Relaxed structures from a DFT study of the Σ27 (552)[1-10] symmetric tilt grain boundary in CsCl-type RuAl

They can include metastable forms and reference structures, such as a clean host or a free molecule. Learned potentials proposed many of the starting structures, and made any amorphous part.

One form of the boundary (62 Al and 62 Ru atoms), relaxed in r2SCAN:
124
Lattice="4.2186 0 0 0 15.5003 0 0 0 25.9778" pbc="T T T"
Al 3.164 11.957 0.142
Ru 3.164 4.228 0.183
Al 1.055 2.818 0.542
Ru 1.055 10.525 0.6
Ru 3.164 1.364 0.894
Al 3.164 9.07 0.992
Al 1.055 15.379 1.301
Ru 1.055 7.658 1.485
Ru 3.164 13.98 1.713
Al 3.164 6.201 1.889
Al 1.055 12.568 2.126
Ru 1.055 4.791 2.302
Al 3.164 3.354 2.569
Ru 3.164 11.089 2.578
Ru 1.055 1.821 2.925
Al 1.055 9.702 3.1
Al 3.164 0.518 3.225
Ru 3.164 8.257 3.457
Ru 1.055 14.639 3.883
Al 1.055 6.782 3.951
Al 3.164 13.078 4.067
Al 1.055 3.665 4.438
Ru 3.164 5.194 4.591
Ru 1.055 11.822 4.555
Al 3.164 10.395 5.062
Ru 3.164 15.103 5.515
Ru 1.055 1.075 5.661
Al 3.164 7.445 5.675
Ru 1.055 8.952 5.688
Al 3.164 2.585 6.194
Ru 1.055 3.948 6.739
Al 1.055 11.33 6.836
Ru 3.164 12.864 6.78
Al 3.164 5.237 7.206
Ru 1.055 6.751 7.259
Al 1.055 14.379 7.283
Ru 3.164 0.436 7.811
Al 3.164 8.131 8.101
Al 1.055 1.87 8.232
Ru 1.055 9.456 8.337
Ru 3.164 3.225 8.706
Al 3.164 10.974 8.731
Ru 1.055 12.428 8.992
Al 1.055 4.703 9.158
Al 3.164 13.844 9.396
Ru 3.164 6.11 9.548
Ru 1.055 15.316 9.756
Al 1.055 7.521 9.952
Al 3.164 1.223 10.317
Ru 3.164 8.999 10.408
Ru 1.055 2.672 10.702
Al 1.055 10.459 10.738
Al 3.164 4.114 11.146
Ru 3.164 11.871 11.107
Al 1.055 13.291 11.445
Ru 1.055 5.557 11.558
Ru 3.164 14.706 11.868
Al 3.164 6.992 12.011
Al 1.055 0.636 12.255
Ru 1.055 8.435 12.392
Ru 3.164 2.097 12.709
Al 3.164 9.862 12.833
Al 1.055 3.543 13.131
Ru 1.055 11.272 13.171
Al 3.164 12.682 13.531
Ru 3.164 4.976 13.588
Ru 1.055 14.136 13.883
Al 1.055 6.431 13.98
Al 3.164 0.121 14.29
Ru 3.164 7.843 14.474
Ru 1.055 1.52 14.702
Al 1.055 9.299 14.878
Al 3.164 2.933 15.115
Ru 3.164 10.709 15.291
Ru 1.055 4.411 15.566
Al 1.055 12.146 15.557
Ru 3.164 13.679 15.914
Al 3.164 5.798 16.089
Al 1.055 14.982 16.214
Ru 1.055 7.244 16.446
Ru 3.164 0.861 16.872
Al 3.164 8.718 16.939
Al 1.055 2.423 17.056
Al 3.164 11.836 17.427
Ru 3.164 3.679 17.544
Ru 1.055 10.306 17.58
Al 1.055 5.105 18.051
Ru 1.055 0.397 18.504
Ru 3.164 14.425 18.65
Ru 3.164 6.549 18.677
Al 1.055 8.055 18.664
Al 1.055 12.915 19.183
Ru 3.164 11.552 19.728
Ru 1.055 2.636 19.769
Al 3.164 4.17 19.825
Ru 3.164 8.749 20.248
Al 1.055 10.263 20.195
Al 3.164 1.121 20.272
Ru 1.055 15.064 20.8
Al 1.055 7.369 21.09
Al 3.164 13.63 21.221
Ru 3.164 6.044 21.326
Al 1.055 4.526 21.719
Ru 1.055 12.276 21.695
Ru 3.164 3.072 21.981
Al 3.164 10.798 22.147
Al 1.055 1.656 22.385
Ru 1.055 9.39 22.537
Ru 3.164 0.185 22.745
Al 3.164 7.98 22.941
Al 1.055 14.277 23.306
Ru 1.055 6.501 23.397
Al 3.164 5.041 23.727
Ru 3.164 12.829 23.691
Ru 1.055 3.629 24.096
Al 1.055 11.387 24.135
Al 3.164 2.21 24.434
Ru 3.164 9.944 24.547
Ru 1.055 0.794 24.857
Al 1.055 8.508 24.999
Al 3.164 14.865 25.244
Ru 3.164 7.065 25.38
Ru 1.055 13.403 25.698
Al 1.055 5.638 25.821

One form of the boundary (62 Al and 62 Ru atoms), relaxed in r2SCAN:
124
Lattice="4.2186 0 0 0 15.5003 0 0 0 25.8145" pbc="T T T"
Al 3.164 5.822 0.038
Ru 3.164 13.597 0.002
Ru 1.055 4.405 0.437
Al 1.055 12.175 0.397
Al 3.164 2.984 0.823
Ru 3.164 10.733 0.808
Ru 1.055 1.551 1.2
Al 1.055 9.264 1.178
Al 3.164 0.096 1.63
Ru 3.164 7.847 1.646
Ru 1.055 14.195 2.03
Al 1.055 6.407 2.07
Al 3.164 12.76 2.41
Ru 3.164 5.006 2.469
Ru 1.055 11.251 2.783
Al 1.055 3.532 2.881
Ru 3.164 2.081 3.268
Al 3.164 9.864 3.283
Al 1.055 0.772 3.565
Ru 1.055 8.44 3.627
Al 3.164 6.994 4.103
Ru 3.164 14.758 4.215
Al 1.055 13.147 4.328
Al 3.164 4.066 4.678
Ru 1.055 5.486 4.651
Ru 3.164 11.899 4.811
Al 1.055 10.489 5.264
Ru 1.055 2.649 5.602
Al 3.164 1.261 5.75
Ru 3.164 9.015 5.833
Ru 1.055 15.131 5.769
Al 1.055 7.583 5.851
Ru 3.164 3.667 6.997
Ru 1.055 12.734 7.008
Al 3.164 11.238 7.054
Al 1.055 5.044 7.2
Ru 3.164 6.534 7.271
Al 3.164 14.18 7.441
Ru 1.055 0.292 8.016
Al 1.055 7.917 8.296
Al 3.164 1.626 8.542
Ru 3.164 9.268 8.464
Ru 1.055 2.977 8.704
Al 1.055 10.797 8.906
Ru 3.164 12.25 9.216
Al 3.164 4.485 9.32
Ru 1.055 5.88 9.624
Al 1.055 13.668 9.588
Ru 3.164 15.092 9.968
Al 3.164 7.306 10.072
Al 1.055 1.047 10.532
Ru 1.055 8.802 10.551
Ru 3.164 2.478 10.888
Al 3.164 10.268 10.897
Al 1.055 3.892 11.255
Ru 1.055 11.687 11.285
Ru 3.164 5.343 11.679
Al 3.164 13.102 11.665
Al 1.055 6.77 12.108
Ru 1.055 14.523 12.073
Al 3.164 0.449 12.47
Ru 3.164 8.234 12.504
Ru 1.055 1.903 12.909
Al 1.055 9.679 12.945
Al 3.164 3.325 13.304
Ru 3.164 11.095 13.344
Ru 1.055 4.767 13.715
Al 1.055 12.517 13.73
Al 3.164 6.236 14.085
Ru 3.164 13.949 14.107
Al 1.055 15.404 14.537
Ru 1.055 7.653 14.553
Ru 3.164 1.305 14.937
Al 3.164 9.093 14.977
Al 1.055 2.74 15.318
Ru 1.055 10.495 15.376
Ru 3.164 4.249 15.69
Al 3.164 11.968 15.788
Al 1.055 5.637 16.19
Ru 1.055 13.419 16.175
Ru 3.164 7.06 16.534
Al 3.164 14.728 16.472
Al 1.055 8.506 17.01
Ru 1.055 0.742 17.122
Al 3.164 2.354 17.236
Ru 3.164 10.014 17.558
Al 1.055 11.434 17.585
Ru 1.055 3.601 17.718
Al 3.164 5.012 18.171
Ru 3.164 12.851 18.509
Ru 3.164 0.369 18.677
Ru 1.055 6.485 18.74
Al 1.055 14.239 18.657
Al 3.164 7.918 18.758
Ru 3.164 2.766 19.915
Ru 1.055 11.833 19.904
Al 1.055 4.262 19.961
Al 3.164 10.456 20.107
Ru 1.055 8.966 20.178
Al 1.055 1.32 20.349
Ru 3.164 15.208 20.923
Al 3.164 7.583 21.203
Ru 1.055 6.233 21.371
Al 1.055 13.875 21.449
Ru 3.164 12.523 21.611
Al 3.164 4.704 21.813
Ru 1.055 3.25 22.123
Al 1.055 11.016 22.227
Al 3.164 1.832 22.495
Ru 3.164 9.62 22.531
Ru 1.055 0.408 22.876
Al 1.055 8.194 22.98
Al 3.164 14.454 23.439
Ru 3.164 6.698 23.458
Al 1.055 5.233 23.805
Ru 1.055 13.022 23.796
Ru 3.164 3.813 24.192
Al 3.164 11.608 24.162
Al 1.055 2.398 24.572
Ru 1.055 10.157 24.587
Ru 3.164 0.977 24.98
Al 3.164 8.731 25.016
Ru 1.055 7.266 25.412
Al 1.055 15.051 25.377

One form of the boundary (60 Al and 60 Ru atoms), relaxed in r2SCAN:
120
Lattice="4.2186 0 0 0 15.5003 0 0 0 25.1382" pbc="T T T"
Ru 3.164 7.598 0.343
Al 3.164 15.312 0.351
Ru 1.055 13.906 0.656
Al 1.055 6.127 0.839
Al 3.164 12.499 1.087
Ru 3.164 4.702 1.23
Ru 1.055 11.076 1.472
Al 1.055 3.229 1.616
Al 3.164 9.668 1.833
Ru 3.164 1.799 2.04
Ru 1.055 8.184 2.34
Al 1.055 0.39 2.418
Al 3.164 6.694 2.78
Ru 3.164 14.486 2.804
Al 1.055 13.083 3.115
Ru 1.055 5.251 3.236
Ru 3.164 11.656 3.511
Al 3.164 3.809 3.644
Al 1.055 10.237 3.894
Ru 1.055 2.419 4.06
Ru 3.164 8.766 4.222
Al 3.164 0.941 4.52
Al 1.055 7.229 4.765
Ru 1.055 15.036 4.917
Ru 3.164 5.79 5.255
Al 3.164 13.663 5.289
Ru 1.055 12.228 5.524
Al 1.055 4.435 5.712
Al 3.164 10.763 5.875
Ru 3.164 2.938 6.169
Ru 1.055 9.228 6.294
Al 1.055 1.565 6.373
Al 3.164 7.883 6.44
Ru 3.164 0.284 7.222
Al 1.055 14.108 7.457
Al 3.164 4.931 7.595
Ru 1.055 6.55 7.581
Al 1.055 11.218 7.657
Ru 3.164 12.65 7.688
Ru 1.055 0.946 8.82
Al 3.164 7.64 8.833
Ru 3.164 2.514 8.874
Ru 1.055 9.089 8.917
Al 3.164 10.577 9.4
Al 1.055 4.163 9.454
Ru 1.055 12.076 9.84
Ru 3.164 5.512 9.946
Al 3.164 13.366 10.128
Ru 1.055 14.742 10.44
Al 1.055 7.021 10.47
Al 3.164 0.726 10.787
Ru 3.164 8.519 11.017
Ru 1.055 2.156 11.099
Al 1.055 9.975 11.36
Al 3.164 3.551 11.583
Ru 3.164 11.378 11.792
Ru 1.055 4.976 11.962
Al 1.055 12.79 12.27
Al 3.164 6.417 12.464
Ru 3.164 14.281 12.491
Al 1.055 0.188 12.92
Ru 1.055 7.902 12.912
Ru 3.164 1.595 13.225
Al 3.164 9.373 13.408
Al 1.055 3.001 13.656
Ru 1.055 10.798 13.799
Ru 3.164 4.425 14.041
Al 3.164 12.271 14.185
Al 1.055 5.832 14.402
Ru 1.055 13.701 14.609
Ru 3.164 7.316 14.909
Al 3.164 15.11 14.987
Al 1.055 8.806 15.349
Ru 1.055 1.014 15.373
Al 3.164 2.418 15.684
Ru 3.164 10.249 15.805
Ru 1.055 3.844 16.08
Al 1.055 11.691 16.213
Al 3.164 5.264 16.463
Ru 3.164 13.081 16.629
Ru 1.055 6.735 16.791
Al 1.055 14.559 17.089
Al 3.164 8.271 17.334
Ru 3.164 0.464 17.486
Ru 1.055 9.71 17.825
Al 1.055 1.838 17.858
Ru 3.164 3.272 18.093
Al 3.164 11.065 18.281
Al 1.055 4.737 18.444
Ru 1.055 12.562 18.738
Ru 3.164 6.273 18.863
Al 3.164 13.936 18.942
Al 1.055 7.618 19.009
Ru 1.055 15.216 19.791
Al 3.164 1.392 20.026
Ru 3.164 8.95 20.15
Al 3.164 4.282 20.226
Al 1.055 10.57 20.164
Ru 1.055 2.85 20.258
Al 1.055 7.86 21.402
Ru 1.055 12.986 21.443
Ru 3.164 14.554 21.389
Ru 3.164 6.411 21.486
Al 1.055 4.923 21.969
Al 3.164 11.337 22.023
Ru 3.164 3.424 22.409
Ru 1.055 9.989 22.515
Al 1.055 2.134 22.697
Ru 3.164 0.758 23.009
Al 3.164 8.479 23.039
Al 1.055 14.774 23.356
Ru 1.055 6.981 23.586
Ru 3.164 13.345 23.668
Al 3.164 5.526 23.929
Al 1.055 11.949 24.152
Ru 1.055 4.122 24.361
Ru 3.164 10.524 24.531
Al 3.164 2.71 24.839
Al 1.055 9.083 25.033
Ru 1.055 1.22 25.06

One form of the boundary (122 Al and 122 Ru atoms), relaxed in r2SCAN:
244
Lattice="8.4373 0 0 0 15.5003 0 0 0 25.3992" pbc="T T T"
Al 7.382 15.039 0.282
Al 3.164 15.054 0.261
Ru 3.166 7.26 0.382
Ru 7.38 7.26 0.375
Ru 1.071 13.626 0.706
Ru 5.257 13.627 0.701
Al 1.055 5.792 0.856
Al 5.272 5.786 0.877
Al 7.383 12.228 1.031
Al 3.164 12.186 1.095
Ru 3.161 4.377 1.234
Ru 7.384 4.396 1.246
Ru 1.046 10.756 1.543
Ru 5.282 10.753 1.538
Al 1.051 2.967 1.641
Al 5.277 2.979 1.619
Al 3.162 9.309 1.888
Al 7.384 9.28 1.914
Ru 3.169 1.543 2.002
Ru 7.378 1.535 1.999
Al 1.053 0.133 2.386
Al 5.276 0.129 2.383
Ru 1.061 7.848 2.389
Ru 5.266 7.854 2.393
Ru 3.159 14.208 2.724
Ru 7.387 14.196 2.719
Al 3.171 6.375 2.83
Al 7.376 6.389 2.831
Al 1.058 12.771 3.106
Al 5.271 12.772 3.089
Ru 1.054 4.976 3.299
Ru 5.274 4.953 3.332
Ru 3.164 11.301 3.501
Ru 7.383 11.308 3.476
Al 3.154 3.517 3.713
Al 7.393 3.512 3.709
Al 1.052 9.88 3.975
Al 5.276 9.901 3.979
Ru 1.055 2.116 4.096
Ru 5.273 2.141 4.068
Ru 3.167 8.457 4.308
Ru 7.38 8.455 4.319
Al 3.165 0.681 4.43
Al 7.382 0.678 4.426
Al 1.055 6.983 4.846
Al 5.272 6.985 4.849
Ru 1.054 14.697 4.824
Ru 5.274 14.698 4.825
Al 3.143 13.278 5.099
Al 7.404 13.271 5.091
Ru 3.176 5.498 5.365
Ru 7.37 5.495 5.361
Ru 1.056 11.917 5.496
Ru 5.272 11.968 5.487
Al 1.055 4.125 5.677
Al 5.272 4.094 5.817
Al 3.17 10.494 5.917
Al 7.377 10.503 5.9
Al 1.054 1.069 6.333
Al 5.276 1.18 6.296
Ru 3.15 2.631 6.448
Ru 7.397 2.632 6.444
Ru 5.276 9.021 6.447
Al 3.162 7.591 6.519
Al 7.384 7.582 6.523
Ru 1.052 9.01 6.457
Ru 3.271 15.198 6.858
Ru 7.279 15.19 6.856
Al 1.058 13.906 7.49
Ru 3.166 12.513 7.626
Ru 7.38 12.52 7.625
Al 1.051 11.144 7.7
Al 5.276 11.149 7.685
Al 5.27 13.941 7.729
Al 3.154 4.943 7.78
Al 7.391 4.943 7.779
Ru 5.271 6.583 7.84
Ru 1.056 6.558 7.853
Al 1.054 2.91 8.073
Ru 2.296 0.756 8.706
Ru 8.243 0.756 8.704
Ru 5.267 1.632 8.729
Al 3.166 7.938 8.926
Al 7.381 7.937 8.923
Ru 1.055 9.248 9.118
Ru 5.274 9.26 9.114
Ru 3.225 3.016 9.377
Ru 7.317 3.013 9.376
Al 5.273 4.55 9.642
Al 3.165 10.776 9.556
Al 7.384 10.781 9.561
Ru 1.057 12.307 9.806
Ru 5.275 12.307 9.802
Al 1.053 4.666 9.856
Al 3.191 13.69 10.053
Al 7.358 13.689 10.059
Ru 3.189 5.868 10.162
Ru 7.357 5.869 10.161
Ru 5.275 15.204 10.327
Ru 1.055 14.986 10.536
Al 1.055 7.298 10.67
Al 5.273 7.302 10.666
Al 3.196 0.995 11.069
Al 7.352 0.995 11.074
Ru 1.055 2.442 11.194
Ru 3.163 8.803 11.182
Ru 7.384 8.8 11.176
Ru 5.275 2.507 11.263
Al 1.053 10.301 11.5
Al 5.276 10.288 11.501
Al 3.144 3.897 11.831
Al 7.404 3.896 11.831
Ru 3.174 11.706 11.877
Ru 7.374 11.711 11.884
Ru 1.054 5.333 12.232
Ru 5.274 5.305 12.185
Al 5.273 13.117 12.248
Al 1.056 13.061 12.308
Ru 3.175 14.508 12.596
Ru 7.372 14.508 12.604
Al 3.173 6.743 12.661
Al 7.374 6.743 12.661
Al 5.273 0.446 12.961
Al 1.055 0.461 12.981
Ru 1.057 8.24 13.075
Ru 5.271 8.24 13.081
Ru 3.18 1.873 13.401
Ru 7.366 1.875 13.406
Al 3.165 9.714 13.576
Al 7.382 9.709 13.556
Al 1.055 3.273 13.731
Al 5.273 3.314 13.795
Ru 1.053 11.104 13.945
Ru 5.276 11.124 13.933
Ru 3.155 4.748 14.237
Ru 7.391 4.744 14.242
Al 3.16 12.522 14.318
Al 7.387 12.534 14.341
Al 1.053 6.22 14.613
Al 5.275 6.192 14.588
Ru 1.059 13.966 14.699
Ru 5.269 13.957 14.701
Ru 3.171 7.646 15.092
Ru 7.376 7.652 15.088
Al 3.162 15.371 15.083
Al 7.385 15.368 15.086
Ru 1.05 1.305 15.418
Ru 5.278 1.292 15.423
Al 1.061 9.112 15.531
Al 5.267 9.126 15.529
Al 3.167 2.728 15.788
Al 7.379 2.729 15.806
Ru 3.163 10.547 16.031
Ru 7.383 10.524 15.999
Ru 1.054 4.193 16.176
Ru 5.273 4.199 16.201
Al 1.044 11.989 16.408
Al 5.284 11.983 16.413
Al 3.161 5.599 16.679
Al 7.385 5.621 16.674
Ru 3.164 13.36 16.768
Ru 7.382 13.385 16.796
Ru 1.057 7.045 17.018
Ru 5.271 7.043 17.008
Al 1.055 14.822 17.126
Al 5.272 14.819 17.129
Ru 3.163 0.802 17.524
Ru 7.383 0.803 17.523
Al 3.165 8.515 17.549
Al 7.382 8.517 17.545
Al 1.033 2.23 17.791
Al 5.294 2.222 17.799
Ru 1.067 10.006 18.06
Ru 5.261 10.003 18.064
Ru 3.165 3.532 18.187
Ru 7.381 3.584 18.196
Al 7.382 11.376 18.376
Al 3.165 11.406 18.517
Al 1.061 4.997 18.6
Al 5.268 5.007 18.617
Al 3.161 14.321 18.996
Al 7.384 14.431 19.032
Ru 3.162 6.479 19.146
Ru 1.04 12.868 19.144
Ru 5.287 12.869 19.148
Ru 7.385 6.49 19.157
Al 1.053 7.918 19.222
Al 5.275 7.909 19.218
Ru 1.158 0.31 19.556
Ru 5.167 0.302 19.558
Al 7.379 1.594 20.189
Ru 1.057 2.98 20.324
Ru 5.271 2.987 20.326
Al 3.167 1.559 20.429
Al 3.161 4.351 20.385
Al 7.386 4.356 20.399
Ru 3.166 8.918 20.54
Al 1.046 10.558 20.479
Al 5.283 10.557 20.48
Ru 7.381 8.942 20.552
Al 7.384 12.59 20.773
Ru 3.17 13.868 21.429
Ru 0.195 14.745 21.404
Ru 6.141 14.744 21.406
Al 1.056 7.563 21.623
Al 5.271 7.562 21.625
Ru 3.164 6.24 21.814
Ru 7.382 6.252 21.818
Ru 1.12 12.487 22.075
Ru 5.212 12.484 22.076
Al 1.053 4.719 22.26
Al 5.273 4.724 22.255
Al 3.164 10.95 22.341
Ru 3.163 3.194 22.502
Ru 7.381 3.193 22.506
Al 7.384 10.834 22.556
Al 1.079 1.811 22.758
Al 5.246 1.811 22.753
Ru 1.081 9.631 22.861
Ru 5.248 9.632 22.861
Ru 3.162 0.297 23.026
Ru 7.382 0.514 23.235
Al 3.164 8.199 23.365
Al 7.382 8.202 23.37
Al 1.085 14.506 23.774
Al 5.241 14.505 23.769
Ru 1.053 6.7 23.875
Ru 5.274 6.698 23.882
Ru 7.383 13.058 23.893
Ru 3.162 12.994 23.962
Al 3.162 5.212 24.201
Al 7.385 5.199 24.199
Al 1.033 11.604 24.531
Al 5.294 11.603 24.531
Ru 1.064 3.789 24.584
Ru 5.264 3.795 24.577
Al 3.164 2.383 24.948
Ru 3.163 10.195 24.885
Ru 7.383 10.167 24.932
Al 7.382 2.439 25.008
Ru 1.065 0.992 25.303
Ru 5.262 0.992 25.295
Al 1.063 8.757 25.36
Al 5.264 8.757 25.361

The cleaved cell (62 Al and 62 Ru atoms, net moment 3.3 μB), relaxed in r2SCAN:
124
Lattice="4.2186 0 0 0 15.5003 0 0 0 38.9778" pbc="T T F"
Ru 3.164 15.266 6.42
Ru 1.055 0.937 6.878
Al 3.164 2.457 7.151
Ru 1.055 3.799 7.568
Al 1.055 11.605 7.694
Ru 3.164 13.084 7.871
Al 3.164 5.24 8.01
Ru 1.055 6.672 8.397
Al 1.055 14.413 8.361
Ru 3.164 0.381 8.783
Al 3.164 8.061 8.793
Ru 1.055 9.495 9.107
Al 1.055 1.857 9.256
Al 3.164 10.974 9.533
Ru 3.164 3.229 9.614
Al 1.055 4.674 9.995
Ru 1.055 12.431 9.981
Ru 3.164 6.101 10.436
Al 3.164 13.846 10.386
Al 1.055 7.539 10.822
Ru 1.055 15.308 10.769
Ru 3.164 8.987 11.194
Al 3.164 1.246 11.263
Ru 1.055 2.691 11.636
Al 1.055 10.408 11.572
Al 3.164 4.116 12.038
Ru 3.164 11.823 11.98
Ru 1.055 5.554 12.432
Al 1.055 13.262 12.406
Ru 3.164 14.707 12.817
Al 3.164 7.006 12.863
Al 1.055 0.651 13.215
Ru 1.055 8.432 13.246
Ru 3.164 2.109 13.636
Al 3.164 9.837 13.672
Al 1.055 3.549 14.056
Ru 1.055 11.246 14.054
Al 3.164 12.662 14.418
Ru 3.164 4.995 14.469
Ru 1.055 14.124 14.814
Al 1.055 6.438 14.861
Al 3.164 0.127 15.217
Ru 3.164 7.841 15.337
Ru 1.055 1.521 15.64
Al 1.055 9.286 15.757
Al 3.164 2.951 16.027
Ru 3.164 10.696 16.165
Al 1.055 12.127 16.444
Ru 1.055 4.423 16.471
Ru 3.164 13.668 16.819
Al 3.164 5.804 16.981
Al 1.055 14.97 17.141
Ru 1.055 7.245 17.334
Ru 3.164 0.865 17.79
Al 3.164 8.707 17.812
Al 1.055 2.441 17.974
Al 3.164 11.813 18.312
Ru 3.164 3.687 18.456
Ru 1.055 10.303 18.467
Al 1.055 5.116 18.956
Ru 1.055 0.409 19.415
Al 1.055 8.061 19.548
Ru 3.164 6.552 19.577
Ru 3.164 14.435 19.567
Al 1.055 12.928 20.073
Ru 3.164 11.568 20.618
Ru 1.055 2.63 20.685
Al 3.164 4.159 20.739
Ru 3.164 8.757 21.14
Al 1.055 10.277 21.077
Al 3.164 1.111 21.208
Ru 1.055 15.063 21.712
Al 1.055 7.367 21.965
Al 3.164 13.642 22.137
Ru 3.164 6.04 22.222
Al 1.055 4.515 22.63
Ru 1.055 12.289 22.589
Ru 3.164 3.067 22.903
Al 3.164 10.816 23.037
Al 1.055 1.644 23.302
Ru 1.055 9.399 23.408
Ru 3.164 0.189 23.681
Al 3.164 7.992 23.811
Al 1.055 14.284 24.231
Ru 1.055 6.499 24.267
Al 3.164 5.032 24.637
Ru 3.164 12.844 24.608
Ru 1.055 3.607 25.009
Al 1.055 11.404 25.018
Al 3.164 2.191 25.379
Ru 3.164 9.955 25.425
Ru 1.055 0.792 25.802
Al 1.055 8.524 25.847
Ru 3.164 7.074 26.242
Al 3.164 14.872 26.187
Ru 1.055 13.408 26.639
Al 1.055 5.615 26.656
Al 3.164 11.965 27.019
Ru 3.164 4.187 27.075
Ru 1.055 10.545 27.447
Al 1.055 2.77 27.478
Al 3.164 9.097 27.831
Ru 3.164 1.35 27.86
Al 1.055 15.405 28.226
Ru 1.055 7.653 28.267
Ru 3.164 13.966 28.615
Al 3.164 6.206 28.689
Ru 1.055 4.796 29.074
Al 1.055 12.542 29.071
Ru 3.164 11.111 29.434
Al 3.164 3.345 29.514
Ru 1.055 1.859 29.932
Al 1.055 9.689 29.867
Ru 3.164 8.256 30.221
Al 3.164 0.428 30.256
Al 1.055 6.833 30.684
Ru 1.055 14.544 30.658
Al 3.164 13.106 31.037
Ru 3.164 5.388 31.175
Al 1.055 3.934 31.351
Ru 1.055 11.694 31.489
Al 3.164 10.277 31.831
Ru 1.055 8.85 32.279
Al 3.164 7.521 32.558
